Relaxed structures from a DFT study of these cases:
- a 2-atom Au cluster on Mo(110)
- a single Au adatom on Mo(110)
- a 3-atom Au cluster on Mo(110)
- a 4-atom Au cluster on Mo(110)
- a 5-atom Au cluster on Mo(110)
- a 6-atom Au cluster on Mo(110)

They can include metastable forms and reference structures, such as a clean host or a free molecule. Learned potentials proposed many of the starting structures, and made any amorphous part.

A slab (Au6Mo96), relaxed in PBEsol with the first 48 atoms held:
102
Lattice="10.8412 -7.6659 0 7.2275 10.2212 0 0 0 25.0901" pbc="T T F"
Mo 7.227 -5.111 1.991
Mo 9.938 -5.111 1.991
Mo 3.614 -2.555 1.991
Mo 6.324 -2.555 1.991
Mo 9.034 -2.555 1.991
Mo 11.745 -2.555 1.991
Mo 0 0 1.991
Mo 2.71 0 1.991
Mo 5.42 0 1.991
Mo 8.13 0 1.991
Mo 10.841 0 1.991
Mo 13.552 0 1.991
Mo 1.807 2.555 1.991
Mo 4.517 2.555 1.991
Mo 7.227 2.555 1.991
Mo 9.937 2.555 1.991
Mo 12.649 2.555 1.991
Mo 15.359 2.555 1.991
Mo 3.614 5.111 1.991
Mo 6.324 5.111 1.991
Mo 9.035 5.111 1.991
Mo 11.745 5.111 1.991
Mo 5.42 7.666 1.991
Mo 8.13 7.666 1.991
Mo 9.034 -6.388 4.205
Mo 5.42 -3.833 4.205
Mo 8.13 -3.833 4.205
Mo 10.841 -3.833 4.205
Mo 1.807 -1.277 4.205
Mo 4.517 -1.277 4.205
Mo 7.227 -1.278 4.205
Mo 9.938 -1.278 4.205
Mo 12.649 -1.277 4.205
Mo 0.903 1.277 4.205
Mo 3.614 1.277 4.205
Mo 6.324 1.277 4.205
Mo 9.034 1.277 4.205
Mo 11.745 1.277 4.205
Mo 14.455 1.277 4.205
Mo 2.71 3.833 4.205
Mo 5.42 3.833 4.205
Mo 8.13 3.833 4.205
Mo 10.841 3.833 4.205
Mo 13.552 3.833 4.205
Mo 4.517 6.388 4.205
Mo 7.227 6.388 4.205
Mo 9.938 6.388 4.205
Mo 6.324 8.944 4.205
Mo 7.227 -5.1 6.42
Mo 9.939 -5.113 6.42
Mo 9.038 -2.553 6.42
Mo 11.749 -2.556 6.423
Mo 3.626 -2.55 6.413
Mo 6.332 -2.539 6.393
Mo 2.703 -0.002 6.421
Mo 5.408 -0.007 6.397
Mo 8.116 -0.009 6.408
Mo 10.829 -0.001 6.42
Mo 13.549 0 6.426
Mo 7.22 2.54 6.41
Mo 9.933 2.534 6.406
Mo 1.809 2.557 6.42
Mo 4.515 2.558 6.428
Mo 12.651 2.552 6.444
Mo 15.351 2.56 6.426
Mo 18.063 2.552 6.42
Mo 3.628 5.109 6.425
Mo 6.321 5.116 6.425
Mo 9.04 5.132 6.403
Mo 11.75 5.12 6.421
Mo 5.423 7.665 6.424
Mo 8.137 7.663 6.438
Mo 9.028 -6.384 8.545
Mo 11.739 -6.383 8.538
Mo 8.148 -3.824 8.534
Mo 10.849 -3.839 8.54
Mo 1.81 -1.28 8.549
Mo 4.517 -1.273 8.527
Mo 7.221 -1.276 8.522
Mo 9.936 -1.285 8.543
Mo 12.638 -1.278 8.539
Mo 3.602 1.276 8.544
Mo 17.162 1.278 8.544
Mo 2.722 3.829 8.543
Mo 10.796 3.825 8.471
Mo 8.115 3.856 8.492
Mo 4.538 6.385 8.545
Mo 5.442 -3.783 8.567
Mo 9.005 1.23 8.601
Mo 11.704 1.226 8.617
Mo 6.278 1.25 8.558
Mo 14.465 1.271 8.584
Mo 5.415 3.818 8.595
Mo 13.581 3.905 8.612
Mo 7.235 6.402 8.613
Mo 9.991 6.437 8.604
Au 13.1 2.283 10.717
Au 7.455 2.486 10.665
Au 11.834 4.983 10.68
Au 8.703 5.274 10.702
Au 10.285 2.296 10.767
Au 10.175 4.177 12.664
